Relaxed crystal structures

BiFeO3 (R3c), relaxed in PBE:
{"group": "R3c", "cell": {"a": 5.62, "c": 14.037}, "sites": [["Bi", "6a", 0, 0, 0], ["Fe", "6a", 0, 0, 0.2227], ["O", "18b", 0.4356, 0.0159, 0.9513]]}

FePO4 (P3121), relaxed in PBE:
{"group": "P3_121", "cell": {"a": 5.215, "c": 11.511}, "sites": [["Fe", "3a", 0.4671, 0, "1/3"], ["P", "3b", 0.4682, 0, "5/6"], ["O", "6c", 0.418, 0.298, 0.4014], ["O", "6c", 0.4167, 0.2474, 0.882]]}

Mn3WO6 (R3), relaxed in PBE:
{"group": "R3", "cell": {"a": 5.281, "c": 14.268}, "sites": [["W", "3a", 0, 0, 0.157], ["Mn", "3a", 0, 0, 0.3663], ["Mn", "3a", 0, 0, 0.6474], ["Mn", "3a", 0, 0, 0.8758], ["O", "9b", 0.2807, -0.0157, 0.2518], ["O", "9b", 0.3239, 0.2974, 0.0922]]}

MnW2O7 (R-3), relaxed in PBE:
{"group": "R-3", "cell": {"a": 5.797, "c": 22.43}, "sites": [["Mn", "3a", 0, 0, 0], ["W", "6c", 0, 0, 0.4155], ["O", "3b", 0, 0, 0.5], ["O", "18f", 0.2252, 0.3426, 0.0553]]}

FePO4 (Cc), relaxed in PBE:
{"group": "Cc", "cell": {"a": 5.256, "b": 9.307, "c": 8.759, "beta": 89.79}, "sites": [["Fe", "4a", 0.03, 0.3374, 0.0625], ["P", "4a", 0.0303, 0.3341, 0.4371], ["O", "4a", 0.1194, 0.3435, 0.2689], ["O", "4a", 0.9283, 0.5187, 0.9928], ["O", "4a", 0.3146, 0.2783, 0.9499], ["O", "4a", 0.7597, 0.2091, 0.0375]]}
